Relaxed surfaces of K4WNb20O55 (P4/m)

Miller indices refer to the conventional cell with roughly a = 18.5 Å, c = 3.9 Å. A slab's termination, or an adsorbate's site, needn't be the most stable one. Unless it was free, the lattice is the bulk crystal's, which may come from another functional.

A (100) slab (8 K, 40 Nb, 110 O and 2 W atoms), relaxed in r2SCAN:
160
Lattice="7.7079 0 0 0 18.734 0 0 0 34.3153" pbc="T T F"
K 0.084 4.248 7.878
O 1.687 18.718 7.911
O 5.872 0.149 8.021
K 7.629 16.44 8.093
O 1.822 2.594 9.334
Nb 1.866 0.599 9.514
O 5.858 4.993 9.525
O 1.753 5.395 9.595
O 1.772 15.138 9.559
Nb 5.73 0.286 9.741
O 6.114 14.736 9.707
O 3.835 0.847 10.083
O 7.631 0.844 10.149
O 5.784 17.338 10.39
O 1.897 17.685 10.569
Nb 1.904 4.048 10.668
O 3.836 3.526 11.021
Nb 5.756 4.146 11.047
O 7.673 3.514 11.066
Nb 1.9 15.803 11.141
Nb 5.914 15.432 11.267
O 5.74 1.929 11.424
O 1.927 11.143 11.797
O 0.027 15.993 11.818
O 3.902 16.001 11.808
O 1.887 1.738 11.873
O 5.748 10.969 11.884
Nb 3.814 1.674 12.088
Nb 7.665 1.657 12.101
O 1.956 14.044 12.184
O 5.749 13.918 12.373
O 1.923 4.842 12.497
O 5.748 5.24 12.487
O 4.061 18.721 12.789
O 7.445 18.706 12.796
K 0.055 9.266 12.888
K 3.817 9.256 12.961
Nb 1.916 12.37 13.02
Nb 5.754 12.111 13.19
O 1.937 7.464 13.446
O 1.954 16.974 13.385
O 5.828 16.728 13.507
Nb 3.993 16.92 13.549
O 3.986 2.594 13.656
O 7.453 2.599 13.672
O 5.823 7.66 13.721
O 3.82 12.532 13.687
O 7.701 12.529 13.661
Nb 0.13 17.08 13.824
Nb 1.923 5.848 14.109
Nb 5.814 6.069 14.433
O 3.87 5.34 14.531
O 0 5.36 14.509
O 0.061 15.232 14.531
O 1.91 10.766 14.557
O 5.76 10.797 14.641
O 3.735 15.264 14.589
O 1.928 3.671 15.185
Nb 3.957 3.453 15.448
O 5.789 3.76 15.358
O 1.898 13.214 15.41
O 5.75 13.256 15.437
O 3.93 17.868 15.42
Nb 0.089 3.354 15.45
Nb 3.819 13.687 15.493
Nb 7.681 13.681 15.458
O 0.143 17.879 15.464
O 1.919 6.607 16.12
O 5.762 6.587 16.241
O 0.108 1.686 16.298
O 3.906 1.703 16.29
O 3.825 11.63 16.329
O 7.688 11.63 16.319
Nb 1.895 11.092 16.369
Nb 5.751 11.194 16.61
W 4.143 18.71 16.997
O 5.904 0.006 17.092
O 7.695 4.34 17.129
O 1.895 9.338 17.085
O 7.615 14.419 17.149
O 3.761 4.315 17.166
O 5.749 9.396 17.23
O 3.841 14.394 17.186
O 2.05 18.728 17.224
W 0.289 0.024 17.319
Nb 1.897 7.54 17.706
Nb 5.749 7.642 17.946
O 3.834 7.104 17.997
O 7.679 7.104 17.986
O 0.052 17.031 18.026
O 3.962 17.048 18.017
O 1.908 12.147 18.075
O 5.773 12.127 18.195
Nb 7.673 5.047 18.822
O 0.076 0.866 18.895
O 3.997 0.855 18.852
Nb 3.827 5.053 18.858
O 1.896 5.478 18.878
O 5.752 5.52 18.905
Nb 0.103 15.281 18.867
Nb 3.943 15.38 18.865
O 1.935 14.974 18.957
O 5.782 15.063 19.13
O 7.588 3.47 19.727
O 1.906 7.937 19.675
O 3.915 3.502 19.784
O 5.764 7.968 19.758
O 0.016 13.394 19.784
O 3.854 13.374 19.807
Nb 1.96 12.665 19.882
Nb 5.777 12.886 20.206
Nb 3.984 1.654 20.492
O 7.674 6.202 20.628
O 1.969 11.074 20.595
O 3.599 16.135 20.644
O 3.847 6.205 20.654
O 0.132 16.14 20.659
Nb 0.139 1.814 20.766
O 1.974 2.006 20.808
O 5.807 1.76 20.93
O 5.791 11.27 20.869
Nb 1.9 6.623 21.125
Nb 5.77 6.364 21.295
K 3.909 9.468 21.427
K 7.671 9.478 21.354
O 0.207 0.013 21.526
O 3.591 0.028 21.519
O 1.894 13.494 21.828
O 5.777 13.892 21.819
O 1.895 4.816 21.942
O 5.81 4.69 22.131
Nb 3.811 17.077 22.214
Nb 7.668 17.06 22.227
O 1.894 7.765 22.431
O 5.741 16.996 22.442
O 0.048 2.733 22.507
O 3.881 2.741 22.497
O 5.78 7.591 22.519
O 1.886 16.805 22.892
Nb 2.06 3.302 23.048
Nb 5.754 2.931 23.175
O 3.819 15.22 23.249
Nb 1.902 14.588 23.269
O 7.69 15.208 23.294
Nb 5.758 14.686 23.647
O 5.751 1.049 23.746
O 1.93 1.396 23.925
O 3.778 17.89 24.166
O 7.689 17.887 24.232
O 2.26 3.998 24.608
Nb 1.876 18.448 24.574
O 5.607 13.339 24.72
O 5.626 3.596 24.756
O 2.004 13.741 24.79
Nb 5.72 18.135 24.802
O 5.676 16.14 24.981
K 3.776 2.294 26.222
O 2.018 18.585 26.294
O 5.54 0.016 26.404
K 3.938 14.486 26.437

A (101) slab (12 K, 60 Nb, 165 O and 3 W atoms), relaxed in r2SCAN with the first 85 atoms held:
240
Lattice="18.734 0 0 0 19.1263 0 0 0 26.8474" pbc="T T F"
O 7.916 4.41 11.393
O 0.787 13.745 11.44
O 15.033 3.802 11.518
O 5.489 3.621 11.555
O 12.14 2.946 11.694
Nb 7.602 2.619 11.761
O 0 1.941 11.9
O 9.367 1.941 11.9
K 4.191 11.494 11.903
K 14.543 11.515 11.898
Nb 11.132 1.264 12.04
O 6.594 0.937 12.107
O 13.245 0.262 12.246
O 3.701 0.081 12.283
O 17.947 9.264 12.361
O 10.818 18.599 12.408
O 15.269 8.379 12.543
Nb 5.977 18.263 12.477
O 16.834 17.442 12.646
O 7.539 17.502 12.634
O 2.658 7.553 12.713
Nb 12.408 17.058 12.725
Nb 17.096 7.293 12.767
O 4.919 16.509 12.838
K 9.378 6.434 12.943
O 0.023 6.535 12.923
O 14.08 16.25 12.892
O 1.715 15.692 13.006
O 11.187 15.851 12.974
Nb 1.743 5.666 13.102
O 6.176 5.723 13.09
O 16.128 5.787 13.077
Nb 15.87 15.214 13.105
O 17.709 14.609 13.229
Nb 4.093 14.872 13.175
O 3.53 4.882 13.263
O 13.402 4.933 13.252
Nb 15.328 4.037 13.437
Nb 0.692 13.621 13.432
O 5.326 13.675 13.421
O 15.093 13.684 13.419
Nb 5.067 3.934 13.458
O 0.917 3.97 13.45
O 2.52 13.314 13.495
O 7.08 3.101 13.629
O 17.06 3.228 13.603
W 0 2.33 13.788
O 4.293 2.307 13.793
O 14.441 2.353 13.783
O 0 11.893 13.788
O 11.654 1.558 13.947
O 1.674 1.431 13.973
Nb 3.406 0.623 14.139
Nb 13.667 0.725 14.118
O 17.817 0.69 14.125
Nb 18.042 10.164 14.143
O 16.214 10.471 14.08
O 3.641 10.102 14.156
O 13.408 10.111 14.154
O 1.025 9.177 14.347
O 5.332 18.853 14.323
O 15.204 18.904 14.313
Nb 14.641 8.914 14.401
Nb 2.864 8.572 14.471
O 2.606 17.998 14.499
O 12.558 18.062 14.486
Nb 16.991 18.12 14.474
O 7.547 7.935 14.602
O 17.019 8.094 14.569
K 9.356 17.351 14.632
O 13.815 7.276 14.738
O 4.654 7.536 14.684
O 18.711 17.251 14.653
Nb 1.638 16.493 14.809
O 1.9 6.343 14.929
O 11.195 6.284 14.942
Nb 6.326 6.727 14.85
O 16.076 16.233 14.862
O 3.465 15.407 15.032
Nb 12.757 5.523 15.098
O 7.916 5.187 15.167
O 0.787 14.521 15.214
O 5.489 4.398 15.33
O 15.033 4.579 15.293
O 12.14 3.722 15.469
O 11.68 1.034 6.873
O 6.03 2.584 7.703
O 9.106 0.924 8.004
O 10.964 17.449 8.044
O 6.471 18.715 7.986
O 18.653 1.474 8.083
Nb 11.043 0.219 8.224
Nb 7.265 1.219 8.237
K 3.52 10.604 8.207
K 14.957 10.705 8.32
O 0.122 5.798 8.541
O 4.444 15.59 8.488
O 14.133 15.639 8.608
O 13.127 18.58 8.577
O 15.443 7.584 8.75
O 17.995 8.449 8.694
O 2.067 12.767 8.696
O 3.798 18.445 8.658
O 16.186 4.963 8.814
O 3.471 4.148 8.852
O 17.694 13.951 8.904
Nb 5.553 17.173 8.927
Nb 17.109 6.708 8.969
O 2.648 6.853 9.015
Nb 12.403 16.434 9.018
O 16.77 16.638 9.028
Nb 5.072 3.349 9.297
Nb 1.736 5.17 9.305
O 15.182 13.12 9.333
Nb 3.547 14.143 9.324
Nb 15.746 14.806 9.313
O 7.048 16.34 9.258
O 6.209 4.863 9.378
K 9.264 5.534 9.377
O 4.63 12.756 9.357
O 1.584 15.018 9.366
O 11.393 15.096 9.446
O 14.462 1.743 9.518
O 13.495 4.249 9.533
Nb 0.462 13.208 9.63
O 0.916 3.428 9.656
Nb 15.269 3.533 9.698
W 18.697 1.808 9.752
O 4.49 1.679 9.949
O 7.295 2.011 9.878
O 16.998 2.598 9.887
O 18.675 11.331 9.937
O 1.712 0.892 10.062
O 11.569 0.864 10.066
O 17.88 0.005 10.209
Nb 3.353 0.104 10.243
Nb 13.683 0.189 10.174
O 13.507 9.35 10.227
Nb 18.174 9.51 10.313
O 16.289 9.625 10.349
O 3.76 9.343 10.4
Nb 14.707 8.124 10.572
O 1.114 8.61 10.604
Nb 16.994 17.601 10.583
O 5.327 17.961 10.608
O 15.164 18.32 10.58
Nb 2.951 7.81 10.711
O 12.553 17.271 10.714
O 17.069 7.011 10.782
O 7.547 7.065 10.782
O 2.515 17.419 10.76
O 4.623 6.716 10.918
K 9.175 16.04 10.936
O 13.847 6.529 10.958
Nb 1.55 15.959 11.05
O 18.572 16.482 11.01
O 11.194 5.52 11.111
O 1.802 5.608 11.096
Nb 6.298 5.875 11.096
O 15.866 15.281 11.089
O 3.487 14.64 11.168
Nb 12.757 4.74 11.301
Nb 7.541 3.407 15.6
K 13.772 12.596 15.572
O 18.718 2.651 15.718
K 4.144 12.395 15.756
O 6.568 1.664 15.903
Nb 11.139 2.102 15.948
O 9.357 2.733 15.86
O 3.593 0.81 16.119
O 13.521 0.926 16.093
O 10.914 0.245 16.175
O 18.09 10.191 16.165
Nb 6.005 18.971 16.248
O 15.31 9.212 16.319
O 7.582 18.224 16.421
O 2.66 8.313 16.465
Nb 12.397 17.832 16.512
O 16.964 18.443 16.461
O 0.006 7.046 16.617
Nb 17.133 7.864 16.589
O 14.086 17 16.63
O 4.871 17.313 16.583
Nb 15.779 15.909 16.845
O 11.145 16.646 16.778
O 1.601 16.868 16.78
O 3.535 5.393 16.942
O 15.961 6.549 16.94
O 6.162 6.701 16.881
O 13.265 5.883 17.015
K 9.239 6.729 16.963
O 14.998 14.388 17.042
O 17.642 15.283 16.957
Nb 4.037 15.677 17.038
Nb 1.785 6.208 17.05
O 2.433 14.305 17.233
O 5.308 14.537 17.246
Nb 15.416 4.573 17.266
Nb 0.576 14.364 17.311
O 6.953 3.889 17.364
O 17.108 3.985 17.42
W 0.135 2.888 17.472
Nb 5.093 4.433 17.488
O 3.359 10.719 17.551
O 1.735 2.151 17.738
O 11.842 2.217 17.722
O 14.43 3.04 17.705
O 0.861 4.632 17.707
O 0.081 12.554 17.681
O 13.792 11.071 17.751
Nb 3.587 1.078 17.94
Nb 13.608 1.283 17.913
Nb 18.216 10.723 17.954
O 5.298 0.379 18.078
Nb 2.761 9.205 18.135
Nb 15.07 9.958 18.078
O 4.284 2.926 18.18
O 17.184 8.873 18.175
K 9.48 18.347 18.238
O 12.612 18.809 18.243
O 17.883 1.648 18.295
Nb 16.904 18.67 18.288
O 16.106 17.032 18.528
O 15.267 0.594 18.643
O 1.985 7.137 18.562
Nb 5.77 7.254 18.642
Nb 1.591 17.163 18.599
Nb 13.664 6.652 18.721
O 16.518 11.191 18.669
O 0.985 9.943 18.754
O 3.282 16.378 18.784
O 0.714 15.476 18.904
O 2.558 18.951 18.858
O 14.983 5.334 19.031
O 4.391 8.547 18.966
O 14.272 8.487 18.982
O 18.606 18.185 18.978
O 5.32 5.441 19.094
O 7.291 7.716 19.307
O 12.295 6.41 19.724

A (111) slab (12 K, 60 Nb, 165 O and 3 W atoms), relaxed in r2SCAN with the first 95 atoms held:
240
Lattice="19.1263 0 0 0.7766 19.1105 0 0 0 28.3213" pbc="T T F"
O 4.052 9.636 11.872
Nb 2.845 10.883 11.869
O 13.56 0.145 11.954
O 1.05 3.63 12.038
O 6.158 18.109 12.014
O 12.367 2.894 12.258
O 11.524 13.723 12.256
O 17.961 17.246 12.31
O 4.496 1.659 12.364
O 3.653 12.488 12.363
O 14.97 11.752 12.582
O 10.639 16.383 12.607
O 11.968 5.747 12.749
O 2.461 15.237 12.666
Nb 13.176 4.5 12.751
Nb 12.61 15.469 12.836
O 18.344 9.902 12.918
Nb 4.689 14.201 12.925
O 14.116 14.46 12.949
K 7.632 2.244 13.14
O 15.505 3.585 13.056
K 2.552 7.514 13.136
O 6.219 13.378 13.08
Nb 15.866 13.604 13.144
O 17.55 12.666 13.308
O 13.368 17.067 13.317
O 19.045 1.689 13.417
O 14.716 5.996 13.376
O 5.294 15.979 13.41
O 9.792 11.58 13.468
Nb 19.178 11.841 13.483
O 11.574 0.581 13.632
O 1.84 10.681 13.625
O 16.675 15.269 13.649
Nb 16.507 5.616 13.675
O 4.211 18.709 13.733
O 18.189 4.559 13.815
O 13.619 9.256 13.803
Nb 14.237 18.717 13.832
O 9.432 14.345 13.949
Nb 6.282 17.622 13.949
Nb 10.989 12.74 13.953
O 0.999 13.309 13.978
O 15.933 17.839 14.011
Nb 0.863 3.881 14.057
O 12.626 11.864 14.12
O 2.617 2.773 14.201
O 17.185 7.318 14.161
O 8.01 16.874 14.161
W 17.573 16.874 14.161
O 14.244 1.327 14.343
Nb 14.38 10.756 14.265
O 19.213 15.908 14.31
O 5.812 0.292 14.372
Nb 4.254 1.897 14.368
Nb 9.738 16.125 14.373
O 1.624 5.381 14.519
O 16.181 10.078 14.506
Nb 1.783 15.03 14.489
Nb 17.863 9.021 14.646
O 11.809 15.038 14.588
O 13.403 3.955 14.696
O 3.67 14.056 14.689
O 18.471 18.478 14.673
Nb 15.192 2.796 14.838
O 5.451 3.056 14.853
O 0.527 8.641 14.945
O 15.324 12.948 14.905
O 10.726 17.768 14.911
O 16.82 1.971 15.013
O 2.652 16.68 15.004
Nb 18.503 1.032 15.178
O 9.024 1.259 15.241
K 12.692 7.123 15.185
K 7.611 12.393 15.181
O 18.864 11.052 15.265
O 1.128 0.177 15.373
Nb 10.554 0.435 15.396
O 16.025 4.735 15.404
Nb 3.41 18.278 15.485
O 3.275 8.89 15.572
Nb 2.068 10.137 15.57
O 0.273 2.884 15.739
O 5.381 17.364 15.715
O 13.56 18.51 15.655
O 11.59 2.148 15.959
O 10.747 12.977 15.957
O 17.185 16.501 16.011
O 3.72 0.914 16.065
O 2.877 11.743 16.063
O 14.194 11.007 16.283
O 9.862 15.638 16.307
O 11.192 5.001 16.45
O 1.684 14.491 16.367
Nb 12.399 3.754 16.452
O 3.264 11.897 7.091
K 9.316 14.385 7.943
O 4.545 13.992 8.309
O 0.974 12.343 8.568
Nb 2.903 12.645 8.588
O 12.314 14.719 8.603
O 14.902 15.63 8.638
O 17.185 6.946 8.748
O 15.368 12.891 8.891
O 11.404 17.229 9.02
O 17.951 13.668 9.115
Nb 13.189 16.364 9.12
O 6.074 16.974 9.135
O 14.092 18.143 9.069
O 16.651 4.325 9.435
Nb 16.22 14.423 9.388
Nb 5.579 15.035 9.396
O 0.43 5.234 9.494
O 18.708 10.075 9.463
O 7.147 14.247 9.486
O 2.296 14.522 9.545
O 17.468 16.328 9.526
O 10.468 12.57 9.569
K 3.457 8.183 9.687
O 6.39 1.03 9.849
Nb 18.695 12.012 9.771
O 0.607 2.501 9.867
O 3.434 3.236 9.915
Nb 17.79 5.876 9.931
O 3.13 11.33 9.916
O 12.174 1.34 10.04
O 14.903 2.092 10.046
O 4.112 0.27 10.159
Nb 13.832 0.52 10.154
O 14.508 10.044 10.214
Nb 11.668 13.674 10.178
Nb 6.783 18.356 10.232
O 10.278 15.21 10.319
O 18.376 0.023 10.422
Nb 1.829 4.283 10.441
O 13.264 12.655 10.438
O 8.581 17.692 10.434
O 16.949 11.588 10.539
O 16.503 18.623 10.46
Nb 4.961 2.328 10.615
Nb 14.954 11.677 10.554
O 0.699 16.599 10.648
W 18 17.677 10.573
Nb 10.413 17.1 10.661
Nb 2.269 15.776 10.847
Nb 15.769 3.627 10.902
O 12.897 15.929 10.892
O 3.466 17.27 10.896
O 14.166 4.639 11.042
O 2.666 5.75 10.956
O 4.65 14.814 11.006
O 6.095 3.541 11.068
O 18.432 7.479 11.106
Nb 18.874 9.231 11.145
O 15.964 14.124 11.184
Nb 19.003 1.716 11.298
O 1.541 9.187 11.27
O 11.296 18.612 11.318
O 17.329 2.478 11.403
O 0.524 11.836 11.447
K 13.724 7.777 11.484
K 8.437 13.156 11.568
O 1.688 0.695 11.691
O 9.707 2.144 11.745
O 16.782 5.428 11.679
Nb 3.969 18.887 11.723
Nb 11.231 1.343 11.799
O 17.568 9.094 16.611
O 5.517 12.497 16.621
Nb 3.998 13.308 16.571
O 13.526 13.807 16.616
Nb 12.134 14.886 16.578
O 14.609 2.924 16.737
K 6.916 1.38 16.85
K 1.369 6.87 16.867
O 17.036 12.01 16.892
Nb 15.391 12.907 17.002
O 4.776 15.148 17.012
O 13.811 5.38 17.055
O 12.781 16.513 17.133
O 18.423 0.871 17.15
O 1.07 9.959 17.249
Nb 15.591 5.016 17.342
O 9.161 11.164 17.335
O 10.445 0.021 17.354
O 12.595 8.931 17.373
O 3.115 17.861 17.422
Nb 18.573 10.968 17.454
O 16.063 14.578 17.515
Nb 13.932 18.073 17.54
O 16.25 6.714 17.597
Nb 10.329 12.364 17.733
Nb 5.658 16.657 17.68
Nb 0.37 2.913 17.793
O 16.843 3.293 17.784
O 2.105 2.154 17.892
Nb 13.462 10.385 17.9
O 7.492 16.111 17.949
O 15.433 17.2 17.853
O 13.836 0.856 17.955
O 18.734 15.16 18.024
O 5.794 18.567 17.955
O 0.56 4.613 18.081
Nb 9.329 15.456 18.126
W 17.149 16.061 18.133
Nb 3.663 0.996 18.153
O 19.484 12.53 18.239
Nb 1.339 14.156 18.171
O 11.201 14.455 18.158
O 3.053 13.363 18.296
O 17.986 17.787 18.299
O 12.23 3.057 18.379
O 11.853 11.436 18.416
Nb 16.605 8.573 18.466
O 14.673 12.12 18.472
O 8.941 13.682 18.545
Nb 15.32 2.397 18.587
K 12.095 6.582 18.631
O 4.905 2.057 18.75
O 14.87 9.311 18.757
Nb 18.093 0.266 18.906
O 17.76 10.178 18.882
O 8.213 0.283 19.106
O 14.958 4.158 19.089
O 12.989 18.441 19.143
Nb 10.632 18.773 19.072
O 1.98 15.708 19.232
O 10.097 16.82 19.196
Nb 2.83 17.434 19.194
Nb 12.484 1.458 19.313
O 4.653 16.603 19.302
O 16.419 1.074 19.412
O 18.909 1.979 19.369
O 1.187 18.342 19.673
O 3.792 19.101 19.693
O 16.798 15.867 19.786
O 17.113 7.788 19.889
O 10.719 1.042 20.115
O 13.893 1.967 20.286
K 5.91 0.103 20.422

A (111) slab (12 K, 60 Nb, 165 O and 3 W atoms), relaxed in r2SCAN with the first 95 atoms held:
240
Lattice="19.1263 0 0 0.7766 19.1105 0 0 0 28.3213" pbc="T T F"
O 4.052 9.636 11.872
Nb 2.845 10.883 11.869
O 13.56 0.145 11.954
O 1.05 3.63 12.038
O 6.158 18.109 12.014
O 12.367 2.894 12.258
O 11.524 13.723 12.256
O 17.961 17.246 12.31
O 4.496 1.659 12.364
O 3.653 12.488 12.363
O 14.97 11.752 12.582
O 10.639 16.383 12.607
O 11.968 5.747 12.749
O 2.461 15.237 12.666
Nb 13.176 4.5 12.751
Nb 12.61 15.469 12.836
O 18.344 9.902 12.918
Nb 4.689 14.201 12.925
O 14.116 14.46 12.949
K 7.632 2.244 13.14
O 15.505 3.585 13.056
K 2.552 7.514 13.136
O 6.219 13.378 13.08
Nb 15.866 13.604 13.144
O 17.55 12.666 13.308
O 13.368 17.067 13.317
O 19.045 1.689 13.417
O 14.716 5.996 13.376
O 5.294 15.979 13.41
O 9.792 11.58 13.468
Nb 19.178 11.841 13.483
O 11.574 0.581 13.632
O 1.84 10.681 13.625
O 16.675 15.269 13.649
Nb 16.507 5.616 13.675
O 4.211 18.709 13.733
O 18.189 4.559 13.815
O 13.619 9.256 13.803
Nb 14.237 18.717 13.832
O 9.432 14.345 13.949
Nb 6.282 17.622 13.949
Nb 10.989 12.74 13.953
O 0.999 13.309 13.978
O 15.933 17.839 14.011
Nb 0.863 3.881 14.057
O 12.626 11.864 14.12
O 2.617 2.773 14.201
O 17.185 7.318 14.161
O 8.01 16.874 14.161
W 17.573 16.874 14.161
O 14.244 1.327 14.343
Nb 14.38 10.756 14.265
O 19.213 15.908 14.31
O 5.812 0.292 14.372
Nb 4.254 1.897 14.368
Nb 9.738 16.125 14.373
O 1.624 5.381 14.519
O 16.181 10.078 14.506
Nb 1.783 15.03 14.489
Nb 17.863 9.021 14.646
O 11.809 15.038 14.588
O 13.403 3.955 14.696
O 3.67 14.056 14.689
O 18.471 18.478 14.673
Nb 15.192 2.796 14.838
O 5.451 3.056 14.853
O 0.527 8.641 14.945
O 15.324 12.948 14.905
O 10.726 17.768 14.911
O 16.82 1.971 15.013
O 2.652 16.68 15.004
Nb 18.503 1.032 15.178
O 9.024 1.259 15.241
K 12.692 7.123 15.185
K 7.611 12.393 15.181
O 18.864 11.052 15.265
O 1.128 0.177 15.373
Nb 10.554 0.435 15.396
O 16.025 4.735 15.404
Nb 3.41 18.278 15.485
O 3.275 8.89 15.572
Nb 2.068 10.137 15.57
O 0.273 2.884 15.739
O 5.381 17.364 15.715
O 13.56 18.51 15.655
O 11.59 2.148 15.959
O 10.747 12.977 15.957
O 17.185 16.501 16.011
O 3.72 0.914 16.065
O 2.877 11.743 16.063
O 14.194 11.007 16.283
O 9.862 15.638 16.307
O 11.192 5.001 16.45
O 1.684 14.491 16.367
Nb 12.399 3.754 16.452
O 13.978 4.743 7.815
K 8.909 14.246 8.106
O 6.039 14.499 8.364
O 12.363 14.642 8.546
O 16.282 6.612 8.891
O 15.072 15.33 8.854
O 3.292 15.773 8.949
O 15.704 12.563 8.976
O 18.335 13.437 9.018
O 11.537 17.156 9.042
O 14.155 17.97 9.017
Nb 13.358 16.128 9.112
Nb 14.469 5.652 9.189
O 6.199 17.235 9.183
O 19.057 10.652 9.258
O 13.269 6.901 9.429
Nb 16.588 14.111 9.394
Nb 5.103 15.599 9.354
O 19.264 5.27 9.538
K 2.859 8.196 9.645
O 17.641 16.139 9.591
O 16.561 4.222 9.675
O 10.493 12.504 9.65
Nb 0.741 12.327 9.762
O 0.485 2.511 9.878
O 3.286 3.287 9.944
O 6.425 1.237 10.003
O 12.21 1.255 9.994
O 14.93 1.894 9.977
Nb 17.62 6.103 10.03
O 2.441 11.494 9.95
Nb 13.791 0.34 10.11
O 1.615 14.044 10.14
O 4.149 0.328 10.17
O 14.177 10.009 10.247
Nb 11.746 13.597 10.199
O 10.247 15.185 10.282
Nb 6.916 18.533 10.322
O 18.35 0.01 10.408
Nb 1.664 4.309 10.412
O 18.223 7.912 10.438
O 13.355 12.677 10.401
O 8.695 17.812 10.42
O 16.514 18.454 10.368
Nb 15.056 11.438 10.585
O 0.855 16.713 10.612
Nb 10.503 17.059 10.588
W 18.049 17.585 10.562
Nb 4.87 2.434 10.653
Nb 2.294 15.67 10.732
O 16.836 10.655 10.773
O 2.445 5.83 10.859
Nb 18.567 9.707 10.902
O 12.905 15.794 10.878
Nb 15.779 3.238 10.97
O 14.211 4.553 10.966
O 4.761 14.727 10.975
O 5.904 3.717 11.144
O 3.63 17.191 11.141
O 16.294 13.874 11.18
Nb 19.061 1.598 11.314
O 1.29 9.479 11.278
O 11.424 18.565 11.321
O 17.286 2.282 11.539
K 12.608 8.249 11.468
O 19.432 11.945 11.511
O 1.659 0.638 11.655
O 9.705 2.059 11.728
O 16.978 5.726 11.726
K 8.474 13.222 11.669
Nb 4.012 18.867 11.718
Nb 11.24 1.279 11.784
O 17.421 8.937 16.591
O 5.518 12.611 16.64
Nb 3.973 13.38 16.592
O 13.515 13.886 16.633
Nb 12.016 14.86 16.611
K 6.769 1.368 16.774
O 14.93 2.702 16.797
O 16.972 12.037 16.788
K 2.673 6.323 16.893
O 13.94 5.159 17.011
Nb 15.313 13.014 16.993
O 4.57 15.212 17.017
O 18.148 0.966 17.115
O 12.469 16.538 17.132
O 9.314 10.947 17.168
O 1.04 10.052 17.343
O 11.231 19.024 17.341
Nb 15.796 4.951 17.435
Nb 18.579 11.347 17.373
O 3.135 17.951 17.443
O 17.517 4.037 17.534
O 12.846 8.825 17.51
O 16.111 14.569 17.511
Nb 13.793 18.04 17.6
Nb 10.364 12.212 17.681
Nb 0.161 3.194 17.763
Nb 5.524 16.697 17.765
O 15.236 17.038 17.759
O 1.88 1.953 17.895
O 16.113 6.758 17.863
Nb 13.605 10.372 17.941
O 7.337 15.94 17.912
Nb 9.115 15.235 18.02
O 18.745 15.36 18.02
O 5.783 18.574 18.011
O 13.664 0.606 18.137
Nb 3.475 1.05 18.12
O 1.07 4.609 18.104
O 11.093 14.323 18.165
Nb 1.371 14.353 18.211
W 17.113 16.177 18.151
Nb 16.772 8.544 18.303
O 19.391 12.761 18.285
O 2.974 13.393 18.323
O 8.824 13.421 18.345
O 12.792 3.147 18.367
O 11.931 11.349 18.377
O 17.72 17.928 18.358
O 14.7 12.16 18.48
Nb 14.491 2.314 18.553
O 4.707 2.145 18.698
K 12.46 6.458 18.713
O 17.904 10.341 18.727
O 15.152 9.403 18.799
Nb 17.754 0.557 18.88
O 1.973 7.706 18.854
Nb 10.979 18.152 18.991
O 15.281 4.019 19.053
Nb 0.772 8.946 19.142
O 9.83 16.545 19.147
Nb 2.637 17.639 19.215
O 16.048 1.28 19.318
O 18.691 2.132 19.349
O 1.948 15.811 19.318
O 4.561 16.631 19.331
O 12.81 17.93 19.334
O 18.089 7.95 19.425
O 0.996 18.488 19.466
O 2.927 -0.001 19.79
O 16.728 15.87 19.781
O 9.441 0.155 20.071
O 1.289 9.816 20.531
K 5.529 0.051 20.566
